Relaxed structures: amorphous Si56Al23B21 oxynitride with 40% N

A learned potential made each cell by melting and quenching, and DFT then relaxed it at 0 K.

A cell of the glass, with its volume free (Al9B8N23O35Si22), relaxed in r2SCAN+rVV10:
97
Lattice="10.3209 0 0 0 10.3209 0 0 0 10.3209" pbc="T T T"
O 0.552 2.984 0.089
Si 1.173 9.177 0.202
Si 1.619 1.823 0.325
O 7.476 4.377 0.287
O 2.975 6.117 0.267
Si 9.954 6.514 0.338
Si 7.175 6.047 0.425
Al 9.303 3.544 0.539
O 8.353 0.468 0.623
O 5.722 2.381 0.601
O 2.664 8.726 0.648
Si 4.487 6.271 0.781
O 0.177 7.988 0.757
N 0.729 0.401 0.991
Si 4.558 1.225 1.135
N 3.039 2.187 1.275
N 9.822 5.187 1.431
B 3.809 8.863 1.388
N 4.772 7.8 1.49
Si 9.494 0.76 1.739
O 4.738 5.084 1.803
N 6.956 6.593 2.002
N 9.149 2.416 2.074
B 6.146 7.84 2.07
N 3.994 10.077 2.162
O 5.423 1.479 2.793
Si 2.741 2.882 2.801
N 6.619 8.957 2.761
O 1.567 3.991 2.88
Si 0.266 4.978 2.934
Al 6.027 5.318 2.95
O 9.161 10.158 3.031
Si 8.443 3.344 3.224
N 6.86 3.709 3.295
O 0.666 6.446 3.473
Al 5.457 10.136 3.518
Al 2.75 10.194 3.536
N 4.054 3.559 3.627
Si 5.552 2.766 3.786
Si 7.905 9.387 3.779
O 2.262 1.602 3.852
O 2.018 8.668 3.919
N 9.494 4.259 4.163
Si 1.676 7.208 4.469
O 8.634 8.079 4.481
N 5.339 5.568 4.687
N 6.956 0.061 4.79
O 2.844 6.113 4.773
O 4.093 10.199 4.781
Si 3.762 4.722 4.891
O 5.774 2.329 5.341
B 5.57 6.653 5.407
Al 2.122 2.2 5.656
O 0.395 2.393 5.695
Si 9.939 3.756 5.789
Si 9.24 7.831 5.937
Si 6.417 1.007 6.048
N 0.729 7.42 5.998
N 3.252 3.627 6.092
O 5.662 7.657 6.156
O 0.731 4.89 6.275
B 0.146 6.082 6.375
Si 3.766 10.166 6.407
N 9.069 6.26 6.593
N 2.299 0.661 6.674
O 3.324 8.606 6.744
O 7.797 1.559 6.906
O 8.97 9.045 6.865
N 8.686 3.823 7.056
N 5.231 0.347 7.163
B 8.255 5.217 7.178
O 4.748 5.606 7.511
Al 1.753 8.129 7.494
Al 4.445 7.404 7.594
Al 8.673 0.113 7.724
B 8.187 2.646 7.775
Al 3.872 3.931 7.757
O 7.099 5.608 7.759
O 10.111 1.036 8.018
B 5.908 4.994 8
Si 1.336 0.537 8.114
O 2.673 6.778 8.13
N 5.628 3.676 8.48
O 5.137 8.461 8.75
N 1.198 9.263 8.78
Si 5.621 9.992 8.781
O 2.586 4.211 8.853
N 7.283 10.277 8.917
O 2.204 1.384 9.203
N 8.047 2.392 9.283
Si 2.174 5.679 9.267
O 0.584 5.991 9.408
B 7.854 0.913 9.784
Si 6.525 3.188 9.822
O 5.722 6.131 9.961
O 8.458 6.703 10.005
O 4.791 0.33 10.055

A cell of the glass, with its volume free (Al9B9N24O35Si22), relaxed in r2SCAN+rVV10:
99
Lattice="10.2254 0 0 0 10.2254 0 0 0 10.2254" pbc="T T T"
N 6.949 8.39 0.141
O 8.211 5.579 0.385
N 6.337 0.833 0.521
N 3.082 4.666 0.579
O 3.675 9.458 0.627
Si 9.89 9.373 0.718
Si 8.041 3.939 0.859
B 7.075 9.791 0.919
O 8.494 10.097 0.928
O 0.821 0.259 1.065
O 6.445 3.72 1.05
O 5.559 6.022 1.138
Al 7.176 6.87 1.141
N 1.165 3.146 1.443
Al 5.802 2.157 1.604
O 9.911 8.094 1.727
Si 2.875 3.555 1.803
Al 4.65 9.125 1.977
Si 0.753 1.513 2.093
N 4.039 2.386 2.053
O 6.386 9.364 2.232
O 8.649 3.45 2.316
O 2.095 7.625 2.573
B 8.358 2.123 2.808
Al 5.598 6.109 2.921
O 4.417 7.582 2.947
N 9.489 1.306 2.999
O 7.015 1.738 3.029
N 7.375 6.469 3.01
Si 0.509 7.486 2.964
Al 0.604 4.214 3.108
O 4.46 0.087 3.347
O 2.465 4.334 3.258
N 10.164 5.917 3.324
N 1.881 1.393 3.424
Si 3.583 1.481 3.405
B 3.133 7.255 3.356
Al 6.377 0.084 3.828
O 4.876 4.896 3.895
O 8.002 9.229 4.027
Si 8.58 5.965 4.096
O 0.432 8.739 4.139
Al 9.46 10.188 4.262
Si 3.404 4.938 4.501
O 2.927 6.505 4.471
B 1.091 1.87 4.609
O 4.136 2.329 4.65
N 0.542 3.189 4.678
B 7.804 8.182 4.969
N 8.36 4.572 5.154
N 8.811 7.2 5.36
N 0.725 0.766 5.518
N 6.052 0.765 5.619
Al 1.302 9.227 5.623
N 6.598 8.415 5.687
O 2.896 8.747 5.848
Si 5.107 2.133 5.947
Si 9.807 3.933 5.883
O 2.964 4.412 5.939
O 8.605 0.243 5.988
O 6.283 6.067 6.085
O 6.003 3.47 6.165
Si 7.056 4.683 6.339
B 5.953 7.36 6.431
Si 6.994 9.925 6.531
N 0.441 5.35 6.598
Si 9.82 1.082 6.764
Si 9.705 6.826 6.791
N 9.426 2.671 7.046
O 3.936 2.048 7.069
O 0.342 8.355 7.054
Si 2.075 5.021 7.199
Si 3.306 8.053 7.245
N 4.927 7.559 7.394
N 2.882 6.429 7.707
N 7.802 4.552 7.887
B 4.353 6.334 8.013
N 7.472 9.376 8.009
O 0.047 0.281 8.088
O 7.096 1.791 8.222
Si 8.227 2.951 8.284
O 9.022 6.697 8.257
B 0.13 9.165 8.28
N 2.18 3.746 8.409
O 2.73 9.034 8.413
Si 3.438 2.529 8.538
O 4.926 0.201 8.645
O 5.038 5.461 8.707
Si 8.992 5.23 9.079
B 7.14 8.737 9.081
O 2.664 1.267 9.29
Si 5.847 1.429 9.266
Si 3.498 10.085 9.384
N 4.854 2.831 9.455
O 0.04 8.664 9.512
O 0.392 5.275 9.639
N 8.884 3.36 9.778
Si 1.629 4.282 9.969
Al 4.937 4.629 10.223

A cell of the glass, with its volume free (Al9B8N23O35Si22), relaxed in r2SCAN+rVV10:
97
Lattice="10.5681 0 0 0 10.5681 0 0 0 10.5681" pbc="T T T"
O 1.265 1.906 0.015
Si 10.284 1.068 0.071
N 4.112 7.043 0.114
Si 0.59 8.541 0.283
O 4.353 9.526 0.317
O 10.542 10.062 0.257
Al 6.101 6.616 0.362
B 6.112 3.801 0.592
Si 3.747 5.38 0.652
O 3.811 1.929 0.816
N 5.399 4.981 0.891
O 2.075 8.534 0.897
O 7.379 3.491 1.063
O 10.415 7.474 1.177
Si 3.65 8.378 1.221
N 9.602 1.86 1.431
O 10.188 4.617 1.359
Al 2.304 1.663 1.545
O 6.528 7.682 1.674
O 1.691 0.197 2.128
Si 8.15 2.571 2.133
Si 10.56 3.168 2.057
O 2.957 5.267 2.098
N 1.622 3.114 2.37
O 8.03 5.866 2.536
Si 9.437 5.152 2.733
O 3.909 8.203 2.783
O 6.96 1.836 2.934
B 2.359 4.278 2.857
Si 7.551 7.411 2.874
Al 10.512 7.633 2.903
N 8.86 8.484 2.987
N 9.269 3.461 3.311
Si 1.232 10.177 3.526
O 10.439 6.048 3.599
O 1.369 8.514 3.686
O 10.254 10.532 3.987
O 2.481 4.334 4.203
Si 8.882 9.6 4.211
Al 3.252 7.988 4.351
O 7.507 10.445 4.404
Si 6.822 1.34 4.498
O 7.008 7.286 4.461
N 2.25 0.292 4.663
O 5.192 1.138 4.903
Al 9.479 2.875 5.171
Si 3.847 0.265 5.304
O 4.921 4.393 5.263
O 7.744 2.369 5.358
Si 3.357 4.856 5.442
N 3.27 6.56 5.539
N 4.228 9.196 5.522
N 9.064 8.701 5.659
Si 7.763 7.587 5.876
N 0.407 2.046 5.986
N 10.149 4.44 6.009
Si 1.332 0.689 6.109
B 9.371 5.402 6.377
B 5.455 4.29 6.52
O 3.009 0.868 6.734
N 2.797 3.965 6.838
N 8.39 6.207 6.811
B 3.057 7.164 6.812
O 8.755 0.53 6.915
Al 0.966 3.574 6.861
Si 5.121 8.8 6.912
N 6.7 8.257 7.031
Si 9.451 9.679 7.014
O 6.028 5.376 7.1
N 0.617 9.964 7.077
O 1.821 7.539 7.19
N 5.111 3.159 7.373
B 3.718 3.191 7.629
O 4.116 7.623 7.697
Al 8.466 1.771 8.123
Si 7.374 5.358 8.061
Si 1.341 8.804 8.085
N 4.995 9.991 8.211
N 7.708 3.665 8.304
O 9.007 8.707 8.264
Al 3.502 0.503 8.383
N 6.794 1.17 8.632
Si 6.265 2.769 8.593
O 0.781 3.579 8.608
Si 7.505 8.163 8.619
O 2.597 9.592 8.816
B 6.293 10.453 8.805
N 3.33 2.314 8.936
O 9.68 1.42 9.252
N 7.169 6.607 9.308
O 0.633 8.062 9.308
Al 4.102 8.585 9.389
O 6.9 9.392 9.5
Si 1.914 3.177 9.613
N 5.516 2.996 10.1
B 4.265 2.418 10.222
O 2.728 4.43 10.285

A cell of the glass, with its volume free (Al9B8N23O35Si22), relaxed in r2SCAN+rVV10:
97
Lattice="10.3521 0 0 0 10.3521 0 0 0 10.3521" pbc="T T T"
N 0.466 4.339 0.001
Al 3.091 7.047 0.115
Si 4.98 1.727 0.182
O 5.818 5.346 0.438
Si 7.388 5.682 0.433
O 7.923 7.347 0.433
Si 0.512 8.756 0.613
O 3.968 0.632 0.814
B 1.613 4.604 0.814
N 2.721 5.451 0.934
O 6.933 9.742 0.922
O 6.336 2.07 0.985
O 3.652 8.321 1.147
O 1.545 9.85 1.198
Al 3.702 3.953 1.554
O 10.298 7.548 1.551
Si 3.167 9.774 1.587
O 1.924 3.363 1.687
Si 8.709 7.307 1.942
N 8.19 5.639 2.021
Si 7.42 9.999 2.407
O 8.639 0.789 2.479
N 9.65 3.131 2.503
Si 6.106 2.19 2.589
B 8.682 2.117 2.693
N 4.74 3.128 2.869
Si 0.908 3.02 2.984
N 8.359 8.647 2.968
Si 8.521 4.345 3.086
N 6.052 0.486 3.223
N 7.521 2.856 3.276
N 3.307 10.167 3.277
O 1.289 1.539 3.527
B 4.492 0.487 3.742
O 0.727 9.201 3.774
N 1.067 4.301 4.035
Si 1.766 0.089 4.156
Si 9.56 8.709 4.294
Si 4.735 3 4.652
N 8.59 4.886 4.715
N 9.439 7.096 4.834
N 4.571 1.294 4.918
O 3.434 3.787 5.041
Al 0.081 5.544 4.969
B 8.189 6.276 5.083
O 6.645 8.969 5.162
Al 6.17 0.296 5.317
Al 7.745 3.08 5.28
N 6.039 3.758 5.428
Si 1.934 3.946 5.433
O 9.382 9.817 5.484
O 9.414 2.687 5.592
N 6.917 6.534 5.721
N 1.733 0.186 5.906
B 6.288 7.864 5.87
O 7.355 1.414 6.114
O 1.463 5.323 6.209
O 4.329 5.752 6.234
Si 5.823 5.193 6.338
N 1.562 2.663 6.45
B 2.255 1.403 6.641
Si 0.162 10.14 6.631
O 5.209 8.01 6.724
Si 10.273 2.582 6.919
O 5.708 0.222 7.103
Al 2.99 5.928 7.294
O 2.062 7.4 7.336
N 10.138 1.07 7.653
N 3.24 1.484 7.736
O 0.024 8.882 7.686
Si 6.982 1.208 7.762
O 9.937 3.871 7.866
N 6.123 4.762 7.996
Si 4.408 0.334 8.085
O 3.098 4.36 8.235
O 7.42 2.69 8.325
Si 0.823 7.617 8.256
Si 4.953 7.932 8.319
B 7.212 4.061 8.57
O 10.141 6.406 8.576
O 3.958 9.256 8.599
O 7.834 0.151 8.734
Si 2.95 2.864 8.826
N 4.037 6.639 8.94
O 6.39 8.155 8.964
O 5.477 1.096 9.125
Si 9.782 4.905 9.106
Al 9.471 0.68 9.275
Al 4.811 4.964 9.285
O 1.586 2.348 9.523
N 8.126 4.777 9.534
O 1.432 7.922 9.83
Al 7.567 8.983 9.869
B 0.45 2.852 10.118
N 4.143 3.156 10.142
O 9.587 9.467 10.211
O 9.755 2.039 10.301

A cell of the glass, with its volume free (Al9B8N23O35Si22), relaxed in r2SCAN+rVV10:
97
Lattice="10.3468 0 0 0 10.3468 0 0 0 10.3468" pbc="T T T"
N 5.996 0.804 0.119
N 9.772 4.339 0.132
B 4.558 5.564 0.103
B 0.226 9.043 0.203
B 9.298 5.72 0.451
O 2.823 0.82 0.597
O 1.562 5.762 0.574
N 5.851 5.811 0.599
Si 2.294 4.326 0.747
O 8.581 0.303 0.814
Al 6.915 7.359 0.857
N 7.55 3.054 1.004
Si 7.306 1.268 1.07
O 3.834 4.838 1.08
O 5.521 8.506 1.099
N 0.672 9.722 1.334
Si 9.223 3.388 1.444
B 0.877 6.396 1.601
N 9.822 6.481 1.556
N 10.275 2.081 1.724
Si 2.225 0.02 1.871
Si 9.785 0.459 1.897
O 2.043 3.654 2.174
Al 5.253 5.186 2.291
B 6.807 2.88 2.419
O 1.627 6.873 2.628
N 7.639 7.384 2.6
O 2.979 9.116 2.596
N 7.266 1.517 2.787
O 9.072 4.169 2.838
B 8.922 6.746 2.76
Si 1.128 2.534 2.887
N 5.8 3.62 2.929
O 1.91 1.112 3.055
O 5.236 6.457 3.425
N 9.272 0.235 3.51
Si 2.141 8.06 3.559
Si 6.39 7.505 3.843
B 8.127 1.062 3.857
O 9.442 6.265 3.937
O 5.551 8.938 4.124
O 0.576 3.267 4.189
O 4.593 1.206 4.29
Si 9.852 4.644 4.326
Al 4.945 2.951 4.406
N 1.108 9.017 4.501
O 3.623 4.028 4.653
O 2.97 7.104 4.669
Si 9.985 9.849 4.867
Si 4.871 10.136 5.003
Al 2.599 5.272 5.079
N 8.049 1.534 5.247
B 7.832 3.027 5.341
O 0.861 5.37 5.319
O 7.02 7.067 5.308
O 8.9 8.797 5.379
N 8.725 4.09 5.497
N 6.386 3.11 5.755
Si 1.67 9.503 6.064
N 3.414 9.6 6.087
Si 8.258 7.576 6.203
N 0.412 0.29 6.289
Al 3.374 7.714 6.306
N 5.791 0.048 6.4
Si 6.738 1.388 6.396
O 9.327 6.434 6.707
O 2.705 5.772 6.885
Al 0.789 6.336 6.898
O 1.621 8.017 6.927
O 4.76 7.123 7.125
Al 9.108 4.521 7.241
Si 6.279 3.666 7.405
O 4.875 4.438 7.388
O 7.863 8.223 7.625
Al 4.413 10.277 7.627
Si 4.137 5.79 7.75
Si 10.248 1.094 7.8
N 6.59 2.065 7.974
N 9.936 2.766 7.999
O 7.465 4.582 8.141
O 0.335 5.132 8.162
O 8.935 0.198 8.29
N 3.932 1.471 8.59
O 1.258 0.818 8.756
Si 8.594 9.02 8.822
O 4.787 9.227 8.946
Si 0.383 3.762 9.123
Si 5.447 1.938 9.258
O 3.874 5.898 9.329
Si 2.499 1.597 9.496
N 10.006 8.454 9.55
O 5.528 3.486 9.73
N 1.941 3.268 9.781
O 7.328 8.796 9.915
Al 6.978 4.535 10.069
Si 5.756 9.447 10.19
O 8.1 6.072 10.282

A cell of the glass, with its volume free (Al9B9N24O35Si22), relaxed in r2SCAN+rVV10:
99
Lattice="10.4253 0 0 0 10.4253 0 0 0 10.4253" pbc="T T T"
O 10.257 10.364 0.046
Si 9.235 5.445 0.237
N 7.886 8.495 0.491
N 3.94 5.936 0.632
Si 4.306 4.155 0.723
O 10.238 4.436 1.042
N 2.606 0.186 1.17
N 7.909 5.723 1.234
Al 9.034 9.81 1.189
Si 9.642 2.923 1.323
Al 0.729 7.428 1.324
Al 2.028 2.01 1.403
O 2.95 3.512 1.365
O 7.716 0.542 1.474
O 5.69 4.057 1.573
O 8.211 3.147 2.039
Al 7.941 7.384 2.021
O 0.372 2.087 2.058
Si 7.169 4.407 2.071
Si 3.418 6.285 2.269
N 1.644 6.213 2.376
N 9.846 8.318 2.371
N 5.19 9.919 2.465
Si 3.508 0.002 2.55
B 5.186 8.504 2.614
Si 6.645 0.51 2.673
N 3.892 7.824 2.823
O 6.336 7.766 2.884
O 3.407 1.553 3.124
B 1.388 5.113 3.132
O 5.963 1.863 3.286
O 3.927 5.206 3.321
O 7.141 4.859 3.655
O 2.733 9.633 3.797
O 7.581 10.39 3.845
N 1.407 4.133 4.05
N 8.392 6.855 4.01
B 8.333 5.404 4.121
Si 9.75 7.953 4.107
B 3.339 8.418 4.062
Si 4.627 1.833 4.217
O 9.292 4.61 4.634
Al 3.251 4.462 4.724
Al 6.649 7.32 4.702
O 9.463 9.279 4.987
Si 0.123 3.729 5.146
O 0.457 7.241 5.128
O 4.631 0.481 5.177
N 4.355 3.1 5.213
Si 7.982 9.874 5.311
O 10.057 2.192 5.428
N 3.654 8.235 5.454
O 6.846 8.774 5.632
N 5.598 6.309 5.823
Si 3.68 9.874 6.008
N 2.923 5.571 6.149
Si 4.057 6.798 6.415
B 0.027 7.079 6.431
O 2.198 10.404 6.387
N 8.011 0.569 6.556
O 0.589 4.257 6.606
Si 9.308 1.656 6.812
B 5.993 5.3 6.751
Si 4.481 2.959 6.908
N 9.139 7.12 6.914
B 8.245 6.236 7.131
O 5.097 4.448 7.325
Si 1.756 5.159 7.275
N 7.325 5.249 7.326
O 2.952 2.755 7.426
O 4.682 9.827 7.357
Al 6.422 0.4 7.527
O 8.619 2.932 7.496
O 0.951 6.635 7.479
Si 1.266 10.311 7.709
N 5.569 1.984 7.835
N 0.114 1.144 7.938
O 0.443 8.956 7.91
N 4.163 7.255 8.165
Si 7.901 4.006 8.403
Si 4.984 8.752 8.595
N 6.605 9.323 8.736
O 2.058 4.815 8.823
O 2.355 10.344 8.936
B 5.589 2.852 9.037
Al 0.587 7.604 8.963
Al 2.667 3.158 9.098
O 9.013 4.866 9.192
O 6.806 3.43 9.426
Si 0.058 1.344 9.648
N 4.406 3.222 9.744
B 7.262 8.908 9.847
Si 3.561 7.152 9.883
O 1.485 2.152 10.029
N 4.274 8.765 10.144
O 9.333 2.318 10.244
O 10.134 6.804 10.347
N 1.927 7.943 10.294
Si 2.746 9.558 10.301
